Relaxed point defects in TlLaTiO4 (P4/nmm)

Each is one defect in a periodic cell, named by the atoms that it adds and removes. Nearby atoms may have rearranged, and its site needn't be the most stable one. Unless it was free, the lattice is the bulk crystal's, which may come from another functional.

One interstitial La atom (La17O64Ti16Tl16, charge +3), loosely relaxed in r2SCAN+rVV10:
113
Lattice="7.5341 7.5341 0 -7.5341 7.5341 0 0 0 14.6601" pbc="T T T"
Tl -2.778 8.474 1.242
Tl 4.668 8.471 1.247
Tl 0.943 8.528 1.267
Tl -2.83 4.72 1.398
Tl 4.708 4.717 1.404
Tl 0.942 12.218 1.372
Tl 0.938 4.955 1.628
O -0.92 6.709 2.044
O 2.8 6.71 2.045
O -1.05 10.32 2.015
O 2.939 10.317 2.013
O -0.911 2.609 2.094
O -4.896 6.7 2.123
O -4.734 10.143 2.096
O -0.745 14.231 2.121
La -6.588 8.452 2.307
Ti -0.937 6.632 3.812
Ti 2.817 6.633 3.813
Ti -0.941 10.324 3.781
Ti 2.83 10.324 3.778
Ti -1.003 2.847 3.867
Ti -4.666 6.527 3.912
Ti -4.644 10.383 3.869
Ti -0.981 14.059 3.909
O 0.944 10.335 4.149
O 0.943 2.75 4.154
O -0.936 4.713 4.183
O 2.819 4.714 4.182
O -2.812 6.582 4.238
O 4.698 6.583 4.233
O -0.952 12.202 4.248
O 2.837 12.203 4.245
O -0.882 0.921 4.252
O -6.592 6.618 4.296
O 0.941 6.59 4.28
O -4.767 8.457 4.254
O -0.949 8.476 4.311
O 2.833 8.477 4.312
O -2.811 10.339 4.331
O 4.698 10.338 4.331
La 0.942 4.689 5.921
La 0.942 12.17 5.934
La 0.946 0.96 5.983
La -2.801 4.694 5.966
La 4.691 4.698 5.964
La -2.815 8.454 5.956
La 0.943 8.488 5.95
La 4.701 8.455 5.955
O -4.631 6.562 6.35
O -0.871 2.836 6.364
O 2.759 2.845 6.364
O -0.999 6.543 6.412
O 2.886 6.54 6.41
O 6.52 6.568 6.351
O -0.845 10.345 6.425
O 2.733 10.353 6.427
O -2.802 4.554 8.318
O 0.944 4.75 8.278
O 0.94 8.35 8.303
O -6.588 8.401 8.299
O -2.839 8.599 8.298
O 4.727 8.601 8.298
O -2.845 12.089 8.316
O 0.942 12.305 8.262
La -0.961 2.82 8.807
La -0.87 6.542 8.785
La 2.753 6.544 8.783
La -4.747 6.568 8.755
La -0.964 10.332 8.782
La 2.848 10.329 8.783
La -4.686 10.352 8.807
La -0.899 14.101 8.754
O 4.706 6.568 10.249
O -2.822 6.569 10.253
O 0.942 2.796 10.416
O -4.703 8.442 10.42
O -0.931 8.439 10.418
O 2.815 8.439 10.415
O 6.588 8.44 10.423
O 0.942 10.337 10.392
O -0.929 12.228 10.395
O 2.814 12.226 10.394
O -0.94 4.683 10.493
O 2.824 4.685 10.49
O 0.943 14.09 10.452
O 0.941 6.548 10.592
O -2.833 10.34 10.653
O 4.717 10.338 10.652
Ti -2.855 4.751 10.853
Ti 4.74 4.752 10.852
Ti -6.59 8.439 10.882
Ti -2.81 8.396 10.852
Ti 4.693 8.393 10.851
Ti 0.942 8.456 10.903
Ti 0.943 12.213 10.88
Ti 0.942 4.638 10.991
O -2.92 4.958 12.621
O 4.804 4.962 12.62
O -2.794 8.197 12.616
O 4.674 8.193 12.615
O -6.587 8.363 12.643
O 0.945 8.627 12.68
O 0.945 12.102 12.665
O 0.943 4.512 12.76
Tl -1.725 2.851 13.106
Tl -3.921 10.39 13.114
Tl -0.918 6.547 13.406
Tl 2.806 6.549 13.416
Tl -0.766 10.374 13.365
Tl 2.657 10.372 13.366
Tl -4.726 6.625 13.495
Tl 6.615 6.628 13.493
Tl 0.943 2.615 14.246

One interstitial La atom (La17O64Ti16Tl16, charge +2, atomic moments summing to 0.5 μB), loosely relaxed in r2SCAN+rVV10:
113
Lattice="7.5341 7.5341 0 -7.5341 7.5341 0 0 0 14.6601" pbc="T T T"
Tl 0.939 8.483 1.281
Tl -2.747 8.374 1.353
Tl 4.633 8.375 1.355
Tl 0.944 12.233 1.414
Tl -2.844 4.725 1.495
Tl 0.943 4.88 1.503
Tl -2.801 12.261 1.492
O -1.063 10.309 2.01
O 2.949 10.308 2.007
O -0.906 2.633 2.093
O -4.954 6.735 2.122
O -0.823 6.667 2.069
O 2.711 6.669 2.067
O -4.743 10.161 2.091
O -0.696 14.26 2.122
La 0.939 0.977 2.236
Ti -0.911 6.617 3.836
Ti 2.799 6.618 3.833
Ti -0.939 10.323 3.773
Ti 2.826 10.324 3.769
Ti -1.001 2.85 3.872
Ti -4.686 6.546 3.904
Ti -4.645 10.384 3.868
Ti -0.961 14.075 3.905
O 0.943 2.751 4.136
O 0.944 10.341 4.141
O -0.88 0.931 4.242
O -0.935 4.71 4.208
O 2.821 4.709 4.203
O -2.815 6.59 4.165
O 4.701 6.59 4.166
O -4.769 8.466 4.247
O -0.945 12.208 4.216
O 2.831 12.21 4.21
O -6.591 6.617 4.331
O -0.941 8.476 4.293
O 2.828 8.477 4.292
O -2.809 10.342 4.315
O 4.695 10.343 4.315
O 0.944 6.588 4.357
La -2.815 4.706 5.95
La 0.943 4.673 5.931
La -2.808 8.45 5.942
La 0.944 8.513 5.946
La 4.695 8.451 5.941
La 0.941 12.163 5.929
La 0.942 0.97 5.982
La 4.706 4.706 5.951
O -0.87 2.831 6.344
O 2.757 2.839 6.345
O -4.614 6.562 6.324
O 6.501 6.569 6.323
O -1.037 6.559 6.386
O 2.924 6.554 6.386
O -0.846 10.351 6.405
O 2.733 10.36 6.404
O 0.944 12.265 8.243
O -2.823 4.576 8.276
O 0.943 4.736 8.259
O -6.59 8.435 8.278
O 0.944 8.385 8.284
O -2.823 8.58 8.26
O 4.706 8.583 8.26
O -2.827 12.109 8.276
La -4.717 6.556 8.746
La -0.93 14.089 8.744
La -0.966 2.822 8.798
La -0.896 6.563 8.777
La 2.781 6.567 8.777
La -0.962 10.335 8.796
La 2.845 10.334 8.796
La -4.682 10.352 8.797
O -2.82 6.572 10.271
O 4.704 6.572 10.269
O 0.942 14.091 10.337
O 0.942 2.795 10.422
O -0.94 4.697 10.431
O 2.823 4.696 10.427
O -4.702 8.435 10.369
O -0.94 8.441 10.421
O 2.824 8.443 10.422
O 6.587 8.434 10.369
O 0.941 10.34 10.43
O -0.941 12.234 10.393
O 2.824 12.233 10.393
O 0.941 6.556 10.49
O -2.836 10.34 10.589
O 4.72 10.34 10.587
Ti -6.59 8.42 10.825
Ti -2.835 4.733 10.871
Ti 0.943 4.663 10.926
Ti 4.718 4.733 10.871
Ti -2.826 8.416 10.872
Ti 0.942 8.447 10.904
Ti 4.711 8.416 10.87
Ti 0.942 12.235 10.862
O -2.87 4.958 12.627
O 4.753 4.963 12.626
O -6.586 8.227 12.577
O -2.842 8.206 12.629
O 4.727 8.207 12.627
O 0.943 12.285 12.634
O 0.946 4.653 12.697
O 0.942 8.476 12.675
Tl -0.932 6.534 13.424
Tl 2.821 6.536 13.431
Tl -4.723 6.605 13.513
Tl 2.501 10.389 13.549
Tl -0.92 14.141 13.51
Tl -1.985 2.82 13.558
Tl -3.666 10.356 13.557
Tl -0.615 10.391 13.553
Tl 0.945 2.636 13.946

One interstitial Ti atom (La16O64Ti17Tl16, charge +4), loosely relaxed in r2SCAN+rVV10:
113
Lattice="7.5341 7.5341 0 -7.5341 7.5341 0 0 0 14.6601" pbc="T T T"
Tl -6.594 7.935 0.304
Tl 0.943 8.427 1.193
Tl -2.808 8.571 1.222
Tl 4.695 8.57 1.221
Tl 0.941 12.228 1.196
Tl -2.724 4.69 1.316
Tl 4.61 4.693 1.321
Tl 0.94 4.606 1.463
O -4.27 6.575 1.868
O 6.158 6.574 1.869
O -1.071 6.671 1.962
O 2.958 6.67 1.961
O -0.697 10.421 1.96
O 2.588 10.423 1.959
O -0.454 2.403 2.324
O 2.342 2.398 2.324
Ti 0.941 1.411 3.026
O -6.591 7.005 3.387
Ti -4.605 6.588 3.596
Ti 6.491 6.587 3.598
Ti -0.947 6.668 3.714
Ti 2.834 6.667 3.713
Ti -0.842 10.403 3.703
Ti 2.731 10.405 3.702
O -2.893 2.898 4.065
Ti -1.071 2.896 4.144
O -0.893 4.732 4.128
O 2.782 4.731 4.128
O 0.944 6.641 4.11
Ti -4.577 10.426 4.139
O -2.753 10.43 4.062
O -0.938 8.525 4.201
O 2.828 8.526 4.2
O -0.805 12.335 4.155
O 2.691 12.336 4.154
O -2.819 6.603 4.302
O 4.705 6.602 4.303
O -4.756 8.418 4.334
O 6.643 8.419 4.33
O 0.945 10.361 4.356
O 0.944 2.674 4.498
La 0.944 4.855 5.917
La -2.731 8.493 5.927
La 0.944 8.459 5.915
La 4.62 8.493 5.926
La -2.939 4.768 5.955
La 0.943 12.188 6.026
La -2.706 12.3 5.955
La -6.594 8.252 6.106
O -1.144 2.889 6.183
O -4.501 10.423 6.183
O -0.847 6.617 6.384
O 2.734 6.621 6.385
O -1.042 10.419 6.411
O 2.928 10.42 6.412
O -4.921 6.491 6.458
O -0.728 14.025 6.458
O 0.944 4.57 8.199
O -2.834 8.356 8.24
O 4.722 8.358 8.24
O 0.942 1.078 8.318
O -2.823 4.829 8.281
O 4.705 4.831 8.282
O 0.941 8.577 8.276
O 0.945 12.089 8.364
La -0.926 2.841 8.777
La 2.808 2.844 8.776
La -0.973 6.611 8.797
La 2.857 6.608 8.798
La -0.902 10.351 8.825
La 2.787 10.353 8.826
La -4.667 6.563 8.863
La 6.551 6.568 8.863
O -2.808 2.822 10.344
O -2.842 10.354 10.341
O -0.943 0.958 10.429
O -0.931 4.701 10.409
O 2.815 4.7 10.411
O -6.592 6.597 10.411
O 0.943 6.579 10.362
O -4.707 8.491 10.424
O 0.942 2.842 10.471
O -4.692 4.698 10.511
O -0.949 8.471 10.469
O 2.833 8.472 10.465
O -0.958 12.232 10.504
O -2.83 6.588 10.601
O 4.715 6.588 10.6
O 0.942 10.338 10.587
Ti 0.943 0.952 10.904
Ti -2.794 4.667 10.919
Ti 0.941 4.721 10.926
Ti 0.943 8.441 10.94
Ti -2.831 8.503 10.947
Ti 4.713 8.504 10.948
Ti -2.855 12.199 10.914
Ti 0.942 12.241 10.953
O -2.766 4.538 12.691
O 0.94 4.812 12.692
O 0.946 8.306 12.702
O -6.587 8.47 12.666
O -2.858 8.64 12.701
O 4.735 8.642 12.702
O -2.877 12.068 12.687
O 0.937 12.35 12.708
Tl -4.464 6.405 13.184
Tl 6.348 6.403 13.183
Tl -0.897 6.58 13.413
Tl 2.784 6.577 13.413
Tl -0.904 10.306 13.388
Tl 2.791 10.309 13.391
Tl -0.96 2.863 13.455
Tl 2.85 2.868 13.459

One interstitial Ti atom (La16O64Ti17Tl16, charge +3, atomic moments summing to 0.8 μB), loosely relaxed in r2SCAN+rVV10:
113
Lattice="7.5341 7.5341 0 -7.5341 7.5341 0 0 0 14.6601" pbc="T T T"
Tl -6.559 7.881 0.364
Tl 0.944 8.389 1.217
Tl -2.828 8.585 1.237
Tl 0.929 12.182 1.221
Tl -2.721 4.713 1.3
Tl 4.622 4.732 1.283
Tl 4.728 8.591 1.261
Tl 0.925 4.5 1.4
O -4.307 6.55 1.88
O 6.199 6.585 1.903
O -1.112 6.691 1.98
O 2.992 6.67 1.973
O -0.725 10.389 1.978
O 2.592 10.399 1.977
O -0.458 2.456 2.327
O 2.389 2.529 2.25
Ti 0.933 1.275 3.067
O -6.585 6.85 3.523
Ti -4.605 6.555 3.62
Ti 6.492 6.565 3.643
Ti -0.953 6.672 3.73
Ti 2.836 6.66 3.724
Ti -0.872 10.387 3.727
Ti 2.739 10.384 3.725
Ti 2.9 2.905 3.974
Ti -1.038 2.912 4.066
O 0.942 6.638 4.098
O -2.778 10.396 4.089
O 4.656 10.402 4.074
O -0.929 4.755 4.166
O 2.819 4.755 4.185
O -4.811 8.433 4.231
O -0.942 8.519 4.238
O 2.825 8.517 4.226
O -0.859 12.3 4.188
O 2.74 12.302 4.188
O -0.847 0.892 4.269
O -2.83 6.625 4.325
O 4.708 6.618 4.331
O 0.938 10.367 4.36
O 0.959 2.745 4.477
La -2.906 4.753 5.948
La 0.951 4.837 5.917
La -2.793 8.524 5.924
La 0.942 8.458 5.925
La 4.651 8.508 5.925
La -2.758 12.258 5.942
La 0.934 12.229 5.994
La -6.581 8.325 6.084
O -1.128 2.859 6.212
O -4.51 10.378 6.277
O -4.909 6.535 6.439
O -0.832 6.614 6.398
O 2.72 6.624 6.406
O -1.048 10.407 6.42
O 2.94 10.414 6.416
O -0.724 14.069 6.436
O 0.937 4.572 8.215
O 4.726 8.36 8.247
O 0.936 1.077 8.327
O -2.823 4.836 8.281
O 4.71 4.843 8.284
O -2.832 8.346 8.254
O 0.94 8.589 8.286
O 0.944 12.104 8.334
La -0.916 2.846 8.77
La 2.803 2.842 8.766
La -4.672 6.576 8.845
La -0.975 6.611 8.789
La 2.863 6.616 8.793
La 6.557 6.579 8.839
La -0.901 10.356 8.811
La 2.785 10.36 8.81
O -2.81 2.827 10.328
O -2.836 10.359 10.331
O -0.944 0.961 10.428
O -0.934 4.707 10.413
O 2.818 4.708 10.413
O -6.593 6.599 10.401
O 0.943 6.586 10.351
O -4.706 8.493 10.433
O 0.94 2.846 10.49
O -4.695 4.704 10.491
O -0.947 8.476 10.462
O 2.833 8.479 10.46
O -0.953 12.238 10.49
O -2.833 6.591 10.606
O 4.718 6.593 10.601
O 0.943 10.347 10.58
Ti 0.942 0.956 10.904
Ti -2.797 4.669 10.912
Ti 0.943 4.728 10.918
Ti 0.943 8.446 10.927
Ti -2.828 8.509 10.936
Ti 4.714 8.509 10.934
Ti -2.85 12.204 10.908
Ti 0.943 12.25 10.943
O -2.779 4.518 12.682
O 0.943 4.839 12.682
O 0.943 8.301 12.691
O -6.598 8.468 12.667
O -2.846 8.662 12.691
O 4.734 8.663 12.69
O -2.871 12.055 12.677
O 0.944 12.365 12.699
Tl -4.475 6.416 13.166
Tl 6.376 6.429 13.172
Tl -0.955 2.838 13.443
Tl 2.847 2.852 13.441
Tl -0.896 6.575 13.407
Tl 2.791 6.577 13.404
Tl -0.907 10.308 13.385
Tl 2.796 10.306 13.395

One interstitial Tl atom (La16O64Ti16Tl17, charge +3), loosely relaxed in r2SCAN+rVV10:
113
Lattice="7.5341 7.5341 0 -7.5341 7.5341 0 0 0 14.6601" pbc="T T T"
Tl 0.927 4.704 1.343
Tl 1.01 8.468 1.337
Tl -2.825 4.692 1.408
Tl 4.662 8.471 1.362
Tl -2.836 12.228 1.367
Tl 0.915 12.219 1.374
Tl -2.634 8.453 1.546
Tl 0.783 0.908 1.575
O -0.816 2.554 2.037
O 2.807 3.067 1.998
O -4.726 6.357 2.005
O 2.825 6.436 1.996
O -1.007 6.832 2.033
O 6.699 6.846 2.046
O -1.008 10.11 2.028
O 2.812 10.501 1.996
Ti -0.924 2.798 3.828
Ti 2.826 2.863 3.759
Ti -4.711 6.553 3.767
Ti -0.943 6.609 3.823
Ti 2.825 6.568 3.765
Ti 6.6 6.608 3.842
Ti -0.946 10.332 3.816
Ti 2.823 10.372 3.766
O -4.716 8.477 4.048
O -0.939 4.704 4.084
O 2.823 8.471 4.114
O -0.941 12.239 4.087
O -2.816 2.818 4.191
O -2.833 6.589 4.233
O 0.939 6.591 4.219
O 4.714 6.594 4.212
O -2.834 10.358 4.232
O 0.936 10.351 4.219
O 0.956 2.829 4.264
O 2.829 4.715 4.335
O -6.583 6.588 4.258
O 2.826 12.23 4.324
O -0.921 0.94 4.368
O -0.956 8.472 4.354
La -2.807 4.699 5.905
La 0.926 4.718 5.917
La -6.525 8.474 5.911
La -2.883 8.479 5.905
La 0.984 8.467 5.902
La 4.663 8.479 5.899
La -2.806 12.236 5.917
La 0.927 12.231 5.91
O -0.947 2.951 6.356
O -0.941 6.469 6.355
O -4.701 6.712 6.388
O 2.826 6.689 6.391
O -4.701 10.246 6.402
O 2.831 10.254 6.376
O -0.948 10.479 6.361
O -0.952 13.997 6.351
O 0.845 0.951 8.281
O -2.95 4.718 8.289
O 1.073 4.685 8.315
O 4.575 4.693 8.318
O -2.726 8.472 8.281
O 0.822 8.486 8.265
O 4.826 8.481 8.259
O 1.074 12.244 8.288
La -0.935 2.771 8.738
La -0.961 6.649 8.734
La 2.824 6.568 8.743
La 6.601 6.651 8.73
La -0.949 10.297 8.74
La 2.821 10.386 8.74
La 2.825 2.838 8.772
La -4.704 6.571 8.759
O -0.95 4.711 10.273
O 2.826 8.475 10.331
O -0.934 12.244 10.267
O -2.823 6.595 10.431
O 0.934 6.601 10.383
O 4.714 6.602 10.385
O -4.71 8.475 10.382
O 0.935 10.352 10.409
O 4.714 10.353 10.403
O 0.937 14.129 10.412
O -0.938 0.938 10.546
O 0.934 2.819 10.453
O -2.819 10.351 10.455
O -4.708 4.718 10.578
O 2.826 4.689 10.625
O -0.951 8.47 10.566
Ti -2.791 4.697 10.827
Ti 0.882 4.728 10.806
Ti 0.908 12.235 10.822
Ti -2.763 12.264 10.802
Ti -6.574 8.468 10.899
Ti -2.855 8.469 10.913
Ti 0.957 8.475 10.866
Ti 4.692 8.479 10.866
O -2.654 4.684 12.615
O 0.749 4.756 12.602
O 1.133 8.467 12.647
O 4.526 8.474 12.648
O 0.767 12.233 12.609
O -2.631 12.29 12.599
O -6.478 8.437 12.69
O -2.984 8.445 12.705
Tl 2.834 3.648 13.053
Tl -4.701 5.821 13.239
Tl -0.941 2.826 13.387
Tl -0.941 6.611 13.394
Tl 6.597 6.611 13.412
Tl 2.833 6.79 13.407
Tl 2.825 10.18 13.391
Tl -0.932 10.362 13.368
Tl -4.738 8.578 14.168

One interstitial Tl atom (La16O64Ti16Tl17, charge +1), loosely relaxed in r2SCAN+rVV10:
113
Lattice="7.5341 7.5341 0 -7.5341 7.5341 0 0 0 14.6601" pbc="T T T"
Tl -2.82 4.678 1.228
Tl 4.667 4.665 1.239
Tl -2.852 8.458 1.233
Tl 4.73 8.475 1.243
Tl 0.931 8.537 1.391
Tl 0.922 12.151 1.382
Tl 0.947 5.114 1.775
Tl -6.633 8.04 1.797
O -1.036 2.869 1.99
O -4.629 10.287 1.987
O 2.813 10.267 2.032
O -0.934 10.399 2.035
O -4.543 6.54 2.081
O -1.13 6.598 2.083
O 2.984 6.716 2.091
O -1.103 13.939 2.093
Ti -0.959 2.813 3.742
Ti -4.706 10.33 3.741
Ti -4.665 6.544 3.85
Ti -0.958 10.344 3.81
Ti 2.831 10.326 3.806
Ti -1 6.592 3.852
Ti 2.866 6.61 3.856
Ti -0.996 14.058 3.86
O 0.935 2.802 4.189
O 2.819 4.689 4.186
O 0.932 6.575 4.153
O 6.588 8.447 4.172
O 0.937 10.332 4.234
O 0.938 14.094 4.161
O -0.952 4.688 4.264
O -4.718 8.45 4.254
O -0.969 8.469 4.267
O -2.839 10.338 4.277
O 4.709 10.33 4.279
O 2.837 12.201 4.262
O -2.833 6.569 4.407
O 4.703 6.567 4.401
O 2.834 8.469 4.351
O -0.962 12.2 4.356
La 0.93 0.934 5.903
La -2.815 4.643 5.945
La 0.942 4.674 5.898
La 0.922 8.449 5.929
La -2.854 8.493 5.948
La 4.748 8.488 5.949
La -2.872 12.18 5.948
La 0.952 12.217 5.929
O -0.918 2.754 6.419
O 2.793 2.842 6.419
O -4.764 6.545 6.402
O 2.76 6.499 6.397
O -0.896 6.589 6.4
O 6.643 6.643 6.395
O -0.937 10.282 6.426
O 2.808 10.389 6.428
O -2.763 4.595 8.315
O 0.902 4.688 8.286
O -6.561 8.446 8.288
O 0.979 8.431 8.284
O -2.896 8.538 8.314
O 4.691 8.549 8.314
O -2.818 12.127 8.314
O 0.891 12.241 8.285
La -0.935 2.813 8.806
La -0.896 6.523 8.762
La -4.765 6.615 8.76
La 2.763 6.558 8.757
La -4.723 10.323 8.804
La -0.956 10.348 8.776
La 2.828 10.317 8.777
La -0.892 14.118 8.754
O -2.831 6.568 10.277
O 4.704 6.569 10.262
O 2.819 4.687 10.443
O -0.929 8.437 10.357
O 2.8 8.433 10.436
O 6.586 8.448 10.443
O -0.928 12.237 10.432
O 2.802 12.231 10.357
O 0.937 2.8 10.494
O -0.951 4.684 10.519
O 0.932 6.562 10.469
O -4.711 8.451 10.519
O 0.936 10.335 10.451
O 0.939 14.107 10.47
O -2.828 10.337 10.587
O 4.699 10.332 10.589
Ti -2.868 4.739 10.842
Ti 4.729 4.744 10.836
Ti -2.79 8.397 10.839
Ti 4.679 8.392 10.841
Ti 0.927 8.446 10.899
Ti 0.945 12.223 10.898
Ti 0.944 4.682 10.967
Ti -6.605 8.453 10.968
O -2.971 4.89 12.607
O 4.738 4.91 12.604
O -2.687 8.246 12.605
O 4.672 8.227 12.608
O 0.99 4.732 12.723
O -6.653 8.401 12.724
O 0.881 8.516 12.679
O 0.989 12.151 12.679
Tl -1.519 2.815 12.974
Tl -4.131 10.324 12.967
Tl -0.832 10.336 13.342
Tl 2.704 10.338 13.34
Tl -0.921 6.524 13.473
Tl 2.808 6.545 13.482
Tl -4.737 6.614 13.475
Tl 6.596 6.6 13.484
Tl 0.943 2.798 14.571

One interstitial Tl atom (La16O64Ti16Tl17, charge +2, atomic moments summing to 0.9 μB), relaxed in r2SCAN+rVV10:
113
Lattice="7.5341 7.5341 0 -7.5341 7.5341 0 0 0 14.6601" pbc="T T T"
Tl -2.83 4.7 1.292
Tl 0.934 4.699 1.282
Tl 1.003 8.468 1.339
Tl 4.654 8.471 1.344
Tl -2.83 12.236 1.292
Tl 0.931 12.234 1.295
Tl 0.725 0.927 1.724
Tl -2.606 8.462 1.714
O -0.991 2.698 2.04
O 2.821 3.061 1.986
O -4.708 6.352 1.989
O 2.825 6.426 2.008
O -0.879 6.709 2.041
O 6.538 6.711 2.047
O -0.885 10.233 2.04
O 2.823 10.521 2.006
Ti 2.825 2.863 3.739
Ti -4.708 6.55 3.741
Ti -0.967 2.823 3.822
Ti -0.913 6.589 3.823
Ti 2.826 6.562 3.773
Ti 6.565 6.589 3.831
Ti -0.916 10.354 3.822
Ti 2.824 10.384 3.772
O -4.71 8.474 4.063
O 2.825 8.474 4.095
O 0.941 2.817 4.208
O -0.94 4.706 4.177
O -6.593 6.595 4.206
O -2.822 6.596 4.202
O -2.825 10.351 4.202
O -0.943 12.239 4.178
O -4.708 4.709 4.34
O 2.825 4.704 4.339
O 0.956 6.579 4.271
O 4.695 6.578 4.272
O -0.939 8.473 4.305
O 6.59 8.474 4.306
O 0.955 10.369 4.269
O 4.695 10.37 4.263
La -2.81 4.724 5.916
La 0.932 4.69 5.918
La -6.545 8.471 5.885
La -2.872 8.476 5.884
La 0.984 8.474 5.907
La 4.668 8.478 5.906
La -2.815 12.219 5.918
La 0.929 12.257 5.917
O -0.929 2.917 6.369
O -0.955 6.502 6.369
O -4.708 6.703 6.383
O 2.824 6.703 6.405
O -4.707 10.247 6.385
O 2.829 10.248 6.402
O -0.961 10.447 6.37
O -0.925 14.034 6.367
O 0.864 0.946 8.261
O -2.969 4.73 8.296
O 1.086 4.686 8.3
O 4.56 4.687 8.3
O -2.747 8.472 8.262
O 0.826 8.479 8.266
O 4.828 8.478 8.264
O 1.094 12.259 8.296
La -0.92 2.769 8.736
La 2.825 6.565 8.748
La -0.962 6.653 8.736
La 6.614 6.654 8.733
La -0.965 10.296 8.734
La 2.828 10.391 8.748
La 2.825 2.833 8.767
La -4.707 6.581 8.767
O -0.942 4.71 10.24
O -0.94 12.243 10.231
O 2.826 8.477 10.335
O -2.815 2.818 10.389
O 0.939 2.822 10.446
O -6.598 6.597 10.433
O -2.82 6.596 10.439
O 0.934 6.602 10.383
O 4.72 6.603 10.38
O -4.708 8.476 10.398
O -2.82 10.356 10.445
O 0.933 10.35 10.387
O -0.938 0.943 10.52
O -0.944 8.475 10.526
O -4.708 4.724 10.628
O 2.827 4.695 10.626
Ti -2.769 4.693 10.824
Ti 0.884 4.729 10.82
Ti 0.887 12.225 10.818
Ti -2.763 12.265 10.813
Ti -6.577 8.474 10.918
Ti -2.841 8.475 10.922
Ti 0.955 8.475 10.86
Ti 4.698 8.477 10.858
O -2.588 4.668 12.6
O 0.709 4.758 12.597
O 1.119 8.474 12.639
O 4.535 8.476 12.638
O 0.7 12.205 12.594
O -2.585 12.295 12.591
O -6.532 8.464 12.691
O -2.894 8.47 12.695
Tl 2.835 3.58 13.042
Tl -4.71 5.845 13.079
Tl -0.919 2.808 13.424
Tl -0.962 6.617 13.429
Tl 6.616 6.615 13.434
Tl 2.832 6.755 13.373
Tl 2.824 10.197 13.363
Tl -0.961 10.343 13.423
Tl -4.717 8.498 14.268

O in place of one La atom (La15O65Ti16Tl16, charge +1), loosely relaxed in r2SCAN+rVV10:
112
Lattice="7.5341 7.5341 0 -7.5341 7.5341 0 0 0 14.6601" pbc="T T T"
Tl 0.938 8.47 1.113
Tl -2.856 8.476 1.319
Tl 0.914 4.671 1.382
Tl 4.744 8.475 1.375
Tl 0.914 12.276 1.377
Tl -2.793 4.669 1.651
Tl 4.741 4.749 1.658
O 2.761 6.631 1.921
O -0.938 6.694 1.931
O -0.926 10.255 1.931
O 2.757 10.322 1.916
Tl 0.9 0.939 2.102
O -0.664 2.512 2.126
O 2.468 2.525 2.075
O -5.06 6.891 2.073
O 6.868 6.905 2.125
Ti -0.956 6.623 3.701
Ti 2.786 6.61 3.692
Ti -0.952 10.33 3.701
Ti 2.785 10.345 3.687
Ti 2.741 2.766 3.907
Ti -4.79 6.654 3.906
Ti -0.901 2.771 3.987
O -0.965 4.721 4.049
Ti 6.634 6.652 3.988
O -0.96 12.232 4.049
O 2.795 4.709 4.085
O -2.852 6.595 4.101
O 4.678 6.594 4.085
O -2.85 10.357 4.095
O 4.677 10.359 4.079
O 2.794 12.243 4.082
O 0.916 6.606 4.199
O 2.796 8.477 4.197
O 0.918 10.344 4.202
O -4.691 8.477 4.319
O -0.97 8.475 4.252
O 0.929 2.856 4.375
O 6.539 8.478 4.392
O 0.929 14.099 4.37
La -2.847 4.719 5.827
La 4.694 4.703 5.823
La 0.913 4.751 5.869
La -2.836 8.477 5.883
La 0.926 8.478 5.859
La 4.644 8.479 5.869
La 0.918 12.205 5.87
O 2.997 2.999 6.305
O -1.175 3.069 6.261
O -4.539 6.419 6.306
O -1.168 13.887 6.262
O -0.957 6.563 6.359
O 2.805 6.589 6.357
O -0.957 10.387 6.359
O 2.809 10.365 6.359
O -5.685 8.477 7.007
O 0.932 0.942 8.002
O 0.958 4.68 8.228
O 4.686 8.474 8.223
O 0.956 12.269 8.23
O -2.849 4.709 8.258
O 4.684 4.704 8.253
O -2.721 8.473 8.253
O 0.92 8.474 8.251
La -1.008 2.912 8.656
La -4.639 6.533 8.716
La -0.936 6.615 8.742
La 2.816 6.598 8.741
La -0.929 10.332 8.743
La -4.64 10.417 8.717
La 2.812 10.354 8.738
La -1.01 14.043 8.656
O -0.887 0.944 10.21
O 0.948 2.8 10.299
O -6.589 6.619 10.297
O -4.727 8.476 10.289
O -2.8 2.83 10.38
O -4.7 4.71 10.419
O -0.939 4.708 10.376
O 2.836 4.708 10.417
O -2.829 6.588 10.413
O 0.948 6.583 10.415
O 4.736 6.589 10.379
O 2.855 8.477 10.418
O -2.829 10.364 10.411
O 0.949 10.369 10.417
O -0.941 12.245 10.374
O -0.944 8.474 10.475
Ti 4.763 8.476 10.818
Ti -2.813 4.704 10.884
Ti 0.942 4.685 10.85
Ti -6.586 8.476 10.869
Ti -2.843 8.477 10.871
Ti 0.959 8.475 10.89
Ti -2.813 12.249 10.883
Ti 0.939 12.267 10.851
O 0.928 0.941 12.634
O 0.923 4.643 12.616
O -2.933 8.478 12.634
O 0.986 8.476 12.649
O 4.842 8.474 12.584
O 0.921 12.311 12.617
O -2.793 4.698 12.655
O -2.791 12.255 12.654
Tl -0.943 6.57 13.335
Tl 2.854 6.586 13.331
Tl -0.941 10.378 13.333
Tl 2.854 10.37 13.332
Tl -0.939 2.818 13.449
Tl 2.827 2.839 13.434
Tl -4.707 6.584 13.436
Tl 6.598 6.604 13.451
